Relaxed point defects in Ag2CdGeS4 (Pna21)

Each is one defect in a periodic cell, named by the atoms that it adds and removes. Nearby atoms may have rearranged, and its site needn't be the most stable one. Unless it was free, the lattice is the bulk crystal's, which may come from another functional.

One Ag vacancy (Ag15Cd8Ge8S32), relaxed in r2SCAN:
63
Lattice="0 8.0412 -6.6386 0 8.0412 6.6386 13.8207 16.0823 0" pbc="T T T"
Ag 2.21 8.05 -3.367
Cd 2.155 12.073 -3.352
Cd 9.116 16.175 -3.383
Ag 9.157 20.102 -3.432
Ag 5.764 14.122 -3.308
Ge 5.65 18.024 -3.322
Ag 12.821 22.182 -3.342
Ge 12.609 26.197 -3.337
S 4.511 16.255 -2.656
S 4.639 11.875 -2.618
S 7.757 18.156 -2.565
S 11.583 19.992 -2.612
S 11.57 24.341 -2.619
S 0.86 10.029 -2.519
S 8.131 14.111 -2.268
S 8.172 22.146 -2.262
S 1.299 5.96 -2.24
S 1.441 14.221 -2.245
Ag 1.045 1.878 -0.149
Ag 4.667 12.059 -0.083
Ge 1.27 14.002 -0.058
Cd 4.655 16.023 -0.143
Ag 11.621 16.083 -0.122
Ag 4.653 20.106 -0.09
Cd 11.633 20.179 -0.063
Ag 11.63 24.109 -0.092
Cd 11.621 28.239 -0.082
Ge 1.269 5.967 -0.007
Cd 4.612 7.964 -0.002
Ag 7.954 10.109 -0.02
Ge 8.133 14.138 -0.04
Ag 7.933 18.153 -0.009
Ge 8.139 22.17 -0.032
Ag 1.078 9.838 0.074
S 2.222 4.067 0.716
S 2.239 12.13 0.711
S 9.171 12.287 0.682
S 6.044 14.051 0.741
S 9.18 15.978 0.697
S 9.177 20.317 0.689
S 9.179 24.014 0.696
S 12.992 30.204 0.739
S 2.265 15.845 0.764
S 6.056 22.064 0.758
S 12.984 22.149 0.771
S 2.257 7.733 0.879
S 5.661 10.022 1.077
S 5.631 18.056 1.076
S 12.589 18.113 1.071
S 12.537 26.178 1.067
Ag 9.17 20.135 3.218
Cd 2.175 11.874 3.283
Ag 5.842 14.036 3.297
Cd 9.12 16.177 3.254
Ge 5.658 18.058 3.307
Ag 12.961 22.214 3.345
Ge 12.624 26.179 3.306
S 0.885 9.826 3.967
S 4.646 11.87 4.016
S 11.604 20.03 4.002
S 11.558 24.324 4.001
S 4.651 16.211 4.066
S 7.766 18.169 4.059

P in place of one S atom (Ag16Cd8Ge8PS31, charge +1), loosely relaxed in r2SCAN:
64
Lattice="0 8.0412 -6.6386 0 8.0412 6.6386 13.8207 0 0" pbc="T T T"
S 2.244 7.692 -6.232
S 9.205 7.934 -5.942
Ag 2.371 7.747 -3.747
Cd 9.171 8.167 -3.414
Cd 2.27 11.883 -3.415
Ag 5.891 5.861 -3.341
Ge 5.647 9.904 -3.349
Ge 12.912 10.186 -3.239
Ag 12.669 6.365 -3.023
S 4.685 11.823 -2.66
S 4.61 3.757 -2.636
S 11.507 4.078 -2.577
S 4.654 8.042 -2.633
S 1.145 9.71 -2.611
S 11.541 8.597 -2.462
S 7.732 10.062 -2.543
S 12.555 12.416 -2.396
S 1.272 5.959 -2.282
S 8.22 6.093 -2.291
Ag 4.635 12.016 -0.153
Ag 4.74 3.964 -0.133
Ge 1.288 5.914 -0.061
Ge 8.16 6.082 -0.068
Cd 4.706 7.913 -0.082
Ag 1.037 1.892 0.046
Ag 7.912 2.014 -0.024
Cd 11.611 4.11 -0.006
Ag 11.605 8.186 0.026
Ag 1.113 9.871 -0.044
Ag 7.942 10.088 0.014
Ge 1.081 13.854 -0.019
Ge 8.159 14.124 -0.014
Cd 11.639 12.328 0.13
S 12.982 6.124 0.621
S 9.182 12.233 0.638
S 2.294 4.055 0.661
S 9.149 4.196 0.65
S 6.075 5.934 0.723
S 9.18 7.926 0.69
S 2.227 12.084 0.734
S 6.071 13.937 0.745
S 2.295 7.736 0.757
S 5.616 9.991 1.041
S 12.962 14.252 1.016
S 5.599 1.888 1.061
S 12.627 10.211 1.127
S 12.601 2.122 1.197
Ag 13.022 6.992 2.946
Ag 8.4 4.103 2.972
Cd 9.043 8.194 3.209
Ag 9.073 12.029 3.164
Ag 5.924 5.966 3.281
Ag 1.925 7.868 3.263
Ge 5.587 9.93 3.263
Cd 2.181 11.9 3.272
Ge 12.542 10.279 3.356
S 4.525 8.063 3.947
S 11.426 8.485 4.106
S 0.797 9.964 4.141
S 7.666 10.111 4.072
P 0.621 5.496 4.317
S 8.234 6.112 4.399
Cd 4.752 7.854 6.483
Ag 11.682 8.097 6.576

P in place of one S atom (Ag16Cd8Ge8PS31, charge +3), loosely relaxed in r2SCAN:
64
Lattice="0 8.0412 -6.6386 0 8.0412 6.6386 13.8207 0 0" pbc="T T T"
S 9.211 7.967 -6.093
S 2.344 7.794 -5.905
Cd 9.22 8.144 -3.564
Ag 2.343 8.023 -3.424
Ag 5.841 5.944 -3.307
Ag 12.784 6.091 -3.27
Ge 5.77 9.942 -3.299
Ge 12.59 10.08 -3.328
Cd 2.257 11.878 -3.18
S 4.664 3.789 -2.674
S 11.539 3.907 -2.668
S 7.894 10.124 -2.687
S 11.599 11.962 -2.652
S 4.739 8.095 -2.557
S 11.568 8.23 -2.572
S 0.872 9.917 -2.588
S 4.725 11.747 -2.507
S 8.238 6.126 -2.302
S 1.302 6.051 -2.231
Ag 4.624 3.596 -0.251
Ge 9.022 6.177 -0.286
Ag 0.7 1.313 -0.235
Cd 11.808 4.001 -0.153
Ag 8 10.299 -0.191
Ag 7.944 2.103 -0.09
Ag 0.735 10.355 -0.112
Cd 11.696 12.144 -0.118
Ge 8.166 14.126 -0.067
Cd 4.749 15.894 -0.087
Ge 1.305 6.265 -0.024
Ag 11.391 7.802 -0.016
Cd 4.377 8.171 -0.046
Ag 4.795 11.962 -0.011
Ge 1.311 13.981 0.016
S 9.249 12.315 0.633
S 9.296 4.238 0.665
S 1.967 8.262 0.675
S 2.338 12.134 0.716
S 13.05 6.015 0.78
S 8.989 8.068 0.766
S 6.108 13.969 0.794
S 13.045 14.077 0.812
P 2.857 4.772 1.036
S 12.364 9.969 1.03
S 5.72 1.868 1.094
S 12.535 1.965 1.088
S 5.815 9.902 1.057
S 4.612 5.797 1.177
Ag 9.139 12.134 3.114
Ag 9.2 4.123 3.186
Ag 2.121 8.069 3.16
Ge 12.537 10.086 3.248
Ag 12.839 6.077 3.332
Ge 5.737 9.97 3.272
Cd 2.18 12.019 3.255
Cd 9.146 8.1 3.38
Ag 5.634 6.008 3.508
S 4.57 8.202 4.014
S 11.593 8.196 4.005
S 0.816 10.041 4.043
S 7.819 10.16 4.032
S 8.018 6.042 4.331
S 1.331 5.992 4.414
Ag 11.701 7.926 6.494

P in place of one S atom (Ag16Cd8Ge8PS31, charge +2, atomic moments summing to 0.6 μB), loosely relaxed in r2SCAN:
64
Lattice="0 8.0412 -6.6386 0 8.0412 6.6386 13.8207 0 0" pbc="T T T"
S 9.228 7.952 -6.088
S 2.351 7.809 -5.871
Cd 9.217 8.158 -3.567
Ag 2.356 8.047 -3.382
Ag 5.853 5.943 -3.328
Ag 12.768 6.105 -3.257
Ge 5.749 9.958 -3.305
Ge 12.6 10.078 -3.32
Cd 2.251 11.916 -3.277
S 4.683 3.786 -2.713
S 11.533 3.903 -2.652
S 7.877 10.119 -2.669
S 11.603 11.962 -2.655
S 4.767 8.085 -2.566
S 0.879 9.958 -2.589
S 11.557 8.243 -2.548
S 4.676 11.714 -2.463
S 8.24 6.13 -2.298
S 1.287 6.069 -2.233
Ag 4.545 3.488 -0.307
Ge 9.023 6.174 -0.281
Ag 0.749 1.379 -0.221
Ag 7.965 10.328 -0.179
Ag 8.009 2.122 -0.085
Cd 11.833 3.985 -0.147
Cd 4.382 8.105 -0.06
Ag 0.737 10.392 -0.113
Cd 11.703 12.155 -0.12
Ge 8.158 14.137 -0.093
Cd 4.755 15.942 -0.069
Ge 1.279 6.259 -0.016
Ag 11.337 7.808 0.025
Ag 4.786 11.946 0.049
Ge 1.321 14.006 0.022
S 1.967 8.262 0.648
S 9.246 12.332 0.63
S 9.315 4.241 0.674
S 2.332 12.163 0.749
S 13.014 6.029 0.783
S 8.932 8.06 0.78
S 6.108 13.982 0.78
S 13.056 14.072 0.832
P 2.81 4.753 0.978
S 12.356 9.97 1.025
S 5.771 1.888 1.094
S 12.543 1.943 1.091
S 4.605 5.755 1.075
S 5.8 9.852 1.051
Ag 2.161 8.055 3.142
Ag 9.132 12.133 3.114
Ag 9.193 4.103 3.196
Ge 12.536 10.092 3.242
Ag 12.886 6.063 3.342
Ge 5.727 9.943 3.269
Cd 2.188 12.03 3.291
Cd 9.15 8.118 3.4
Ag 5.629 5.944 3.492
S 4.584 8.193 4.041
S 11.603 8.194 3.995
S 0.815 10.037 4.034
S 7.81 10.166 4.036
S 8.034 6.049 4.308
S 1.369 6.01 4.43
Ag 11.716 7.906 6.483

P in place of one S atom (Ag16Cd8Ge8PS31, atomic moments summing to 0.6 μB), relaxed in r2SCAN:
64
Lattice="0 8.0412 -6.6386 0 8.0412 6.6386 13.8207 0 0" pbc="T T T"
S 2.277 7.827 -5.934
S 9.181 7.926 -5.94
Ag 2.232 8.02 -3.435
Cd 9.112 8.107 -3.391
Ag 5.866 5.92 -3.332
Ag 12.767 6.097 -3.29
Ge 5.69 9.969 -3.339
Ge 12.612 10.117 -3.336
S 4.622 3.791 -2.621
S 11.517 3.927 -2.625
S 4.666 8.112 -2.624
S 11.554 8.27 -2.626
S 0.883 9.988 -2.58
S 7.788 10.103 -2.567
S 4.664 11.822 -2.626
S 11.598 11.986 -2.596
S 1.264 6.003 -2.228
S 8.178 6.041 -2.243
Ag 4.702 4.004 -0.113
Cd 11.633 4.105 -0.076
Cd 4.72 7.932 -0.074
Ag 11.613 8.057 -0.125
Ag 4.664 12.032 -0.119
Ge 1.225 14.019 -0.053
Cd 4.707 15.978 -0.057
Ag 1.084 1.939 0.037
Ag 7.976 2.072 0.008
Ge 1.252 5.957 -0.003
Ge 8.156 6.075 -0.015
Ag 1.058 9.989 -0.03
Ag 7.955 10.096 -0.013
Cd 11.632 12.171 -0.026
Ge 8.144 14.119 -0.021
S 2.285 4.115 0.712
S 9.192 4.218 0.698
S 2.272 7.836 0.694
S 9.185 7.927 0.702
S 2.254 12.165 0.712
S 9.172 12.252 0.682
S 6.066 5.954 0.766
S 12.966 6.097 0.751
S 6.052 13.986 0.752
S 12.968 14.144 0.803
S 5.66 1.962 1.072
S 12.562 2.043 1.077
S 5.646 10.004 1.075
S 12.568 10.081 1.082
Ag 9.168 4.014 3.21
Ag 2.149 8.04 3.223
Cd 9.079 8.122 3.247
Cd 2.181 11.99 3.243
Ag 9.083 12.027 3.186
Cd 2.205 4.014 3.301
Ag 5.853 5.946 3.323
Ag 12.763 6.116 3.323
Ge 5.638 9.971 3.3
Ge 12.568 10.124 3.308
S 4.599 8.109 4.016
S 11.52 8.274 4.021
S 0.827 10.027 4.115
S 7.726 10.09 4.093
P 1.182 6.069 4.305
S 8.172 6.043 4.39
Ag 11.616 8.033 6.528

P in place of one S atom (Ag32Cd16Ge16PS63, charge -1), relaxed in r2SCAN:
128
Lattice="0 -8.0412 -13.2771 0 8.0412 -13.2771 13.8207 -8.0412 0" pbc="T T T"
Ag 9.124 -4.015 -23.369
Ag 2.195 0.037 -23.362
Ge 12.586 -5.975 -23.249
Ag 5.845 -2.078 -23.236
S 11.539 -7.832 -22.537
S 7.745 -5.959 -22.473
S 4.63 -4.231 -22.536
S 0.831 1.973 -22.442
S 1.28 -2.028 -22.161
Ag 11.619 -8.032 -20.037
Ag 4.682 -4.025 -20.023
Cd 11.645 -3.913 -19.998
Cd 4.719 -0.089 -19.993
Ag 7.981 -5.96 -19.92
Ge 1.255 -2.066 -19.93
Ge 8.155 -1.95 -19.941
Ag 1.056 1.957 -19.913
S 9.188 -8.145 -19.215
S 2.268 -3.905 -19.173
S 9.194 -3.803 -19.229
S 6.07 -2.072 -19.153
S 2.278 -0.198 -19.226
S 12.987 -9.975 -19.15
S 5.657 -6.07 -18.863
S 12.551 -5.987 -18.847
Cd 9.098 -7.946 -16.665
Ag 9.119 -4.013 -16.721
Ag 2.216 0.013 -16.717
Cd 9.088 0.098 -16.657
Cd 2.181 3.94 -16.66
Ag 12.755 -9.987 -16.588
Ge 5.667 -6.087 -16.631
Ge 12.57 -5.957 -16.621
Cd 2.174 -4.079 -16.586
Ag 5.847 -2.076 -16.594
Ag 12.767 -1.936 -16.589
Ge 5.661 1.949 -16.606
S 11.541 -12.172 -15.883
S 4.646 -7.931 -15.878
S 11.54 -7.817 -15.915
S 4.658 -4.237 -15.912
S 11.545 -4.112 -15.887
S 4.643 0.105 -15.876
S 0.818 -6.105 -15.838
S 7.755 -5.964 -15.84
S 0.831 1.96 -15.833
S 8.175 -10.018 -15.527
S 1.239 -1.994 -15.542
S 8.178 -1.975 -15.527
Ag 11.618 -8.017 -13.411
Ag 4.636 -3.968 -13.367
Ag 11.617 -0.008 -13.417
Ag 4.702 4.02 -13.388
Cd 11.681 -11.942 -13.316
Ge 8.153 -9.99 -13.297
Cd 4.702 -8.085 -13.315
Ag 1.087 -5.984 -13.251
Ag 7.997 -5.956 -13.286
Cd 11.642 -3.91 -13.339
Ge 1.285 -2.151 -13.283
Ge 8.167 -1.934 -13.295
Cd 4.668 -0.13 -13.306
Ag 1.059 1.947 -13.276
Ag 7.966 2.082 -13.264
Ge 1.258 5.984 -13.292
S 9.192 -11.845 -12.598
S 2.248 -8.224 -12.595
S 9.187 -8.147 -12.572
P 2.345 -4.006 -12.616
S 9.2 -3.796 -12.584
S 2.236 -0.189 -12.606
S 9.2 -0.089 -12.571
S 2.268 4.124 -12.57
S 6.062 -10.098 -12.518
S 12.978 -9.942 -12.533
S 6.096 -2.08 -12.512
S 12.99 -1.939 -12.504
S 12.524 -14.062 -12.195
S 5.694 -6.04 -12.195
S 12.554 -5.983 -12.2
S 5.641 1.967 -12.208
Cd 2.172 -4.072 -10.155
Ag 9.116 -4.013 -10.077
Ag 2.197 -0.02 -10.108
Ag 12.788 -9.988 -9.993
Cd 9.103 -7.941 -10.025
Ge 5.67 -6.074 -9.969
Ge 12.576 -5.966 -9.973
Ag 5.821 -2.12 -9.96
Ag 12.773 -1.932 -9.95
Cd 9.101 0.099 -10.021
Ge 5.658 1.952 -9.982
Cd 2.181 3.93 -10.021
S 11.549 -12.16 -9.259
S 4.641 -7.935 -9.26
S 11.552 -7.831 -9.271
S 11.551 -4.114 -9.252
S 4.637 0.1 -9.262
S 7.762 -5.966 -9.177
S 4.627 -4.255 -9.219
S 0.84 1.945 -9.185
S 8.174 -10.019 -8.89
S 1.269 -2.045 -8.87
S 8.158 -1.972 -8.889
Ag 11.608 -8.038 -6.766
Ag 4.701 -4.023 -6.731
Cd 11.64 -3.911 -6.705
Ge 1.243 -2.052 -6.66
Ge 8.155 -1.948 -6.663
Cd 4.717 -0.1 -6.717
Ag 7.971 -5.959 -6.628
Ag 1.065 1.961 -6.627
S 12.979 -9.976 -5.859
S 9.18 -8.146 -5.93
S 2.268 -3.9 -5.92
S 9.19 -3.803 -5.948
S 6.075 -2.069 -5.863
S 2.279 -0.198 -5.936
S 5.65 -6.068 -5.556
S 12.544 -5.995 -5.584
Ge 12.571 -5.968 -3.352
Ag 9.123 -4.017 -3.441
Ag 2.216 0.013 -3.433
Ag 5.848 -2.073 -3.308
S 11.534 -7.828 -2.643
S 4.631 -4.228 -2.621
S 7.747 -5.959 -2.545
S 1.268 -2.032 -2.245

V in place of one Ge atom (Ag16Cd8Ge7S32V, charge +1), loosely relaxed in r2SCAN:
64
Lattice="0 8.0412 -6.6386 0 8.0412 6.6386 13.8207 0 0" pbc="T T T"
S 2.277 7.805 -5.955
S 9.176 7.933 -5.927
Ag 2.234 8.087 -3.456
Cd 9.083 8.143 -3.378
Ag 5.885 5.971 -3.326
Ag 12.695 6.109 -3.326
Ge 5.664 10.006 -3.326
Ge 12.588 10.124 -3.335
S 4.648 3.821 -2.644
S 11.552 3.906 -2.62
S 4.643 8.142 -2.631
S 11.545 8.275 -2.624
S 0.873 10.022 -2.57
S 4.621 11.872 -2.615
S 11.579 11.99 -2.618
S 7.752 10.132 -2.543
S 1.241 6.014 -2.302
S 8.189 6.06 -2.238
Ag 4.729 4.042 -0.15
Cd 11.624 4.104 -0.068
Ge 1.237 5.984 -0.07
Cd 4.74 7.936 -0.082
Ag 11.611 8.073 -0.117
Ag 4.642 12.018 -0.106
Cd 11.581 12.13 -0.062
Ag 1.066 1.951 -0.006
Ag 7.965 2.075 0.01
Ge 8.168 6.095 -0.01
Ag 1.064 9.968 -0.032
Ag 7.946 10.101 0.011
V 1.251 14.031 -0.014
Ge 8.14 14.126 -0.016
S 2.29 4.143 0.648
S 9.189 4.225 0.693
S 12.975 6.102 0.723
S 2.286 7.821 0.67
S 9.193 7.949 0.713
S 2.214 12.203 0.716
S 9.163 12.262 0.704
S 6.078 5.973 0.776
S 6.043 13.997 0.758
S 13.024 14.123 0.755
S 5.642 2.017 1.085
S 12.582 2.032 1.074
S 5.626 10.015 1.077
S 12.601 10.101 1.083
Cd 2.215 3.934 3.17
Ag 9.13 4.028 3.195
Ag 2.178 7.972 3.161
Ag 9.108 12.05 3.212
Ag 5.863 5.97 3.326
Ag 12.78 6.106 3.253
Cd 9.103 8.123 3.263
Ge 5.654 9.979 3.305
Ge 12.592 10.101 3.314
Cd 2.208 11.942 3.306
S 4.602 8.131 4.028
S 11.571 8.233 4.028
S 0.872 9.946 4.082
S 7.742 10.099 4.092
S 1.236 5.977 4.449
S 8.174 6.053 4.398
Cd 4.783 7.988 6.568
Ag 11.609 8.026 6.553

V in place of one Ge atom (Ag16Cd8Ge7S32V, charge -1, atomic moments summing to 1.8 μB), loosely relaxed in r2SCAN:
64
Lattice="0 8.0412 -6.6386 0 8.0412 6.6386 13.8207 0 0" pbc="T T T"
S 2.305 7.917 -5.919
S 9.161 7.941 -5.934
Ag 5.858 5.952 -3.361
Ag 2.23 8.057 -3.445
Cd 9.108 8.134 -3.387
Ag 12.736 6.084 -3.338
Ge 5.679 9.995 -3.333
Ge 12.582 10.116 -3.332
S 4.655 3.806 -2.613
S 11.54 3.899 -2.597
S 4.666 8.138 -2.61
S 11.544 8.257 -2.619
S 0.848 9.992 -2.558
S 7.774 10.122 -2.554
S 4.63 11.835 -2.623
S 11.552 11.961 -2.608
S 1.259 5.997 -2.274
S 8.165 6.064 -2.246
Ag 4.723 4.016 -0.111
Cd 11.648 4.11 -0.06
Ge 1.254 5.978 -0.054
Cd 4.718 7.962 -0.063
Ag 11.62 8.051 -0.12
Ag 4.628 12.037 -0.101
Ag 1.056 1.941 0.007
Ag 7.987 2.088 -0.021
Ge 8.152 6.094 -0.017
Ag 1.036 10.003 -0.01
Ag 7.972 10.096 -0.005
Cd 11.633 12.2 -0.041
V 1.259 14.027 -0.014
Ge 8.135 14.129 -0.018
S 2.283 4.132 0.663
S 9.191 4.239 0.691
S 12.983 6.099 0.74
S 2.272 7.842 0.654
S 9.191 7.933 0.711
S 2.273 12.087 0.747
S 9.163 12.263 0.681
S 6.04 14.01 0.729
S 6.068 5.978 0.776
S 12.917 14.15 0.791
S 5.695 1.994 1.081
S 12.549 2.039 1.078
S 5.672 10.02 1.075
S 12.534 10.085 1.082
Cd 2.173 3.952 3.205
Ag 9.14 4.029 3.2
Ag 2.181 8.008 3.155
Cd 2.2 11.945 3.234
Ag 9.126 12.075 3.185
Ag 5.825 5.958 3.343
Ag 12.818 6.084 3.302
Cd 9.122 8.127 3.265
Ge 5.67 9.986 3.302
Ge 12.587 10.102 3.306
S 4.629 8.15 4.019
S 11.56 8.234 4.01
S 0.848 9.975 4.092
S 7.771 10.114 4.071
S 1.296 5.984 4.319
S 8.161 6.061 4.389
Ag 11.604 8.024 6.526
Cd 4.677 7.988 6.591

V in place of one Ge atom (Ag16Cd8Ge7S32V, atomic moments summing to 0.9 μB), loosely relaxed in r2SCAN:
64
Lattice="0 8.0412 -6.6386 0 8.0412 6.6386 13.8207 0 0" pbc="T T T"
S 2.312 7.843 -5.96
S 9.176 7.922 -5.934
Ag 2.215 8.081 -3.47
Cd 9.092 8.138 -3.386
Ag 5.87 5.964 -3.347
Ag 12.72 6.114 -3.345
Ge 5.669 10.002 -3.342
Ge 12.585 10.125 -3.344
S 4.653 3.812 -2.629
S 11.554 3.909 -2.624
S 4.644 8.142 -2.636
S 11.543 8.271 -2.631
S 0.86 10.015 -2.574
S 7.759 10.125 -2.552
S 4.627 11.854 -2.625
S 11.57 11.982 -2.623
S 1.254 6.007 -2.298
S 8.178 6.058 -2.249
Ag 4.724 4.034 -0.131
Cd 11.635 4.109 -0.078
Ge 1.248 5.974 -0.073
Cd 4.734 7.951 -0.088
Ag 11.611 8.067 -0.129
Ag 4.618 12.032 -0.107
Cd 11.615 12.16 -0.058
Ag 1.066 1.928 0.002
Ag 7.987 2.07 -0.006
Ge 8.162 6.091 -0.021
Ag 1.053 9.971 -0.029
Ag 7.955 10.089 0.003
V 1.26 14.028 -0.033
Ge 8.14 14.114 -0.025
S 2.283 4.132 0.656
S 9.193 4.229 0.685
S 12.98 6.102 0.714
S 2.285 7.825 0.653
S 9.193 7.937 0.71
S 2.22 12.15 0.732
S 9.165 12.25 0.686
S 6.045 13.998 0.739
S 6.076 5.979 0.77
S 12.982 14.116 0.751
S 5.675 2.006 1.071
S 12.566 2.04 1.066
S 5.64 10.025 1.068
S 12.576 10.087 1.077
Ag 2.172 8.003 3.143
Cd 2.195 3.962 3.195
Ag 9.139 4.02 3.191
Ag 9.118 12.053 3.196
Ag 5.844 5.965 3.329
Ag 12.793 6.105 3.251
Cd 9.114 8.122 3.263
Ge 5.66 9.983 3.297
Ge 12.595 10.102 3.306
Cd 2.209 11.948 3.258
S 4.613 8.141 4.012
S 11.567 8.238 4.021
S 0.863 9.968 4.09
S 7.754 10.101 4.078
S 1.256 5.996 4.377
S 8.17 6.05 4.385
Ag 11.613 8.022 6.539
Cd 4.736 7.984 6.57

B in place of one Ge atom (Ag16BCd8Ge7S32, charge -1), loosely relaxed in r2SCAN:
64
Lattice="0 8.0412 -6.6386 0 8.0412 6.6386 13.8207 0 0" pbc="T T T"
S 2.166 7.592 -6.033
S 9.259 7.932 -5.967
Ag 2.162 7.996 -3.582
Ag 12.866 6.094 -3.456
Cd 9.125 8.13 -3.408
Ge 5.641 9.976 -3.357
Ag 5.812 5.959 -3.328
Ge 12.598 10.101 -3.347
Cd 2.129 12.064 -3.266
S 11.578 8.219 -2.651
S 4.576 3.809 -2.637
S 11.579 3.954 -2.624
S 4.591 8.143 -2.616
S 0.865 9.955 -2.564
S 7.745 10.099 -2.582
S 4.635 11.843 -2.634
S 11.565 11.942 -2.615
S 8.153 6.064 -2.267
S 1.284 6.019 -2.184
Ag 4.63 3.974 -0.11
Cd 11.647 4.129 -0.063
Ag 11.611 8.03 -0.135
Ag 4.559 12.102 -0.103
Cd 11.788 12.246 -0.061
Cd 4.585 15.901 -0.056
Ag 1.097 1.811 0.021
Ag 7.961 2.039 0
Ge 1.241 5.98 0.036
Ge 8.13 6.088 -0.035
Cd 4.663 7.974 -0.049
Ag 1.086 10.13 0.008
Ag 7.982 10.154 -0.003
B 1.263 14.02 -0.028
Ge 8.185 14.134 -0.027
S 2.152 12.417 0.607
S 9.171 4.228 0.672
S 6.03 5.962 0.728
S 9.164 7.937 0.696
S 9.272 12.289 0.65
S 6.096 13.993 0.749
S 13.27 14.115 0.678
S 2.225 4.112 0.79
S 12.965 6.105 0.834
S 2.234 7.866 0.766
S 5.619 1.911 1.047
S 12.557 2.037 1.06
S 5.636 10.059 1.051
S 12.552 10.081 1.067
Cd 2.133 12.059 3.102
Ag 9.138 4.017 3.196
Ag 9.147 12.071 3.165
Ag 5.836 5.963 3.302
Ag 2.126 7.941 3.305
Cd 9.115 8.153 3.261
Ge 5.637 10.005 3.288
Ge 12.601 10.129 3.297
Ag 12.886 6.109 3.42
S 4.629 8.145 4.008
S 11.563 8.275 4.019
S 0.873 10.047 4.069
S 7.741 10.139 4.063
S 8.169 6.067 4.376
S 1.271 5.987 4.674
Ag 11.768 7.926 6.536

B in place of one Ge atom (Ag16BCd8Ge7S32, charge +1), loosely relaxed in r2SCAN:
64
Lattice="0 8.0412 -6.6386 0 8.0412 6.6386 13.8207 0 0" pbc="T T T"
S 9.22 7.928 -5.964
Ag 2.147 8.054 -3.523
Ag 12.821 6.095 -3.415
Cd 9.103 8.12 -3.412
Ge 12.543 10.099 -3.392
Ag 5.851 6.014 -3.286
Ge 5.639 9.981 -3.341
Cd 2.179 12.076 -3.251
S 4.622 3.837 -2.654
S 11.569 8.222 -2.651
S 0.848 9.984 -2.652
S 11.53 11.941 -2.659
S 11.574 3.954 -2.637
S 4.567 8.15 -2.631
S 7.726 10.086 -2.564
S 4.645 11.869 -2.626
S 8.179 6.045 -2.27
S 1.263 6.039 -2.164
Ag 0.751 2.478 -0.182
Ag 4.705 4.049 -0.151
Ag 0.71 9.424 -0.235
Ag 4.753 12.033 -0.154
Cd 11.581 4.131 -0.073
Cd 4.694 7.956 -0.086
Ag 11.641 8.089 -0.13
Cd 11.697 12.277 -0.132
B 1.057 14.007 -0.13
Ag 7.919 2.033 0.009
Ge 8.148 6.094 -0.042
Ag 7.976 10.122 0.008
Ge 8.204 14.112 -0.039
Ge 1.233 5.977 0.062
S 9.138 4.212 0.676
S 9.191 7.937 0.688
S 9.251 12.266 0.661
S 13.205 14.119 0.7
S 2.304 4.166 0.818
S 6.056 5.991 0.751
S 12.949 6.097 0.813
S 2.284 7.802 0.829
S 2.437 12.938 0.804
S 6.131 13.967 0.794
S 2.45 15.06 0.822
S 12.461 1.975 1.019
S 5.563 1.98 1.063
S 5.62 10.027 1.058
S 12.564 10.178 1.05
Ag 9.086 3.999 3.183
Cd 9.083 8.137 3.233
Ag 9.129 12.039 3.17
Ag 5.867 5.981 3.302
Ge 5.645 10.003 3.288
Ge 12.566 10.131 3.279
Cd 2.172 12.023 3.329
Ag 12.768 6.107 3.357
Ag 2.158 7.879 3.364
S 4.615 8.149 4.031
S 11.538 8.28 3.987
S 0.872 9.989 4.023
S 7.727 10.119 4.078
S 8.177 6.056 4.372
S 1.144 5.97 4.644
Cd 4.909 7.915 6.515
Ag 11.664 7.866 6.48

B in place of one Ge atom (Ag16BCd8Ge7S32, atomic moments summing to 0.8 μB), loosely relaxed in r2SCAN:
64
Lattice="0 8.0412 -6.6386 0 8.0412 6.6386 13.8207 0 0" pbc="T T T"
S 2.147 7.602 -6.038
S 9.226 7.934 -5.974
Ag 2.175 7.973 -3.578
Ag 12.861 6.094 -3.469
Cd 9.122 8.122 -3.413
Ge 5.638 9.981 -3.364
Ag 5.822 5.951 -3.33
Ge 12.608 10.095 -3.341
Cd 2.15 12.069 -3.262
S 4.578 3.813 -2.636
S 11.587 3.961 -2.633
S 4.591 8.137 -2.633
S 11.577 8.222 -2.641
S 0.884 9.958 -2.574
S 7.745 10.096 -2.587
S 4.64 11.851 -2.626
S 11.584 11.953 -2.613
S 8.157 6.056 -2.27
S 1.265 6.029 -2.171
Ag 4.619 3.98 -0.107
Cd 11.637 4.116 -0.06
Cd 4.659 7.973 -0.063
Ag 11.593 8.054 -0.121
Ag 4.548 12.109 -0.092
Cd 4.583 15.92 -0.069
Ag 11.71 15.967 -0.079
Ag 1.101 1.849 0
Ag 7.949 2.055 -0.011
Ge 1.225 5.99 0.049
Ge 8.129 6.085 -0.038
Ag 1.089 10.14 -0.009
Ag 7.968 10.157 -0.016
Cd 11.748 12.225 -0.047
B 1.244 14.022 -0.009
Ge 8.167 14.123 -0.037
S 2.135 12.422 0.623
S 9.168 4.222 0.675
S 6.024 5.962 0.718
S 9.156 7.942 0.689
S 9.248 12.282 0.665
S 6.072 13.999 0.748
S 13.244 14.12 0.668
S 2.219 4.126 0.795
S 12.943 6.11 0.828
S 2.227 7.879 0.767
S 5.611 1.921 1.043
S 5.624 10.062 1.042
S 12.571 2.022 1.066
S 12.579 10.078 1.079
Cd 2.139 12.063 3.136
Ag 9.15 4.002 3.2
Ag 9.145 12.051 3.186
Ag 5.854 5.95 3.28
Ag 2.155 7.911 3.31
Cd 9.113 8.14 3.252
Ge 5.628 10.008 3.276
Ge 12.608 10.123 3.312
Ag 12.886 6.089 3.395
S 4.631 8.128 3.996
S 11.565 8.269 4.03
S 0.889 10.03 4.063
S 7.731 10.125 4.059
S 8.171 6.054 4.369
S 1.241 6.008 4.692
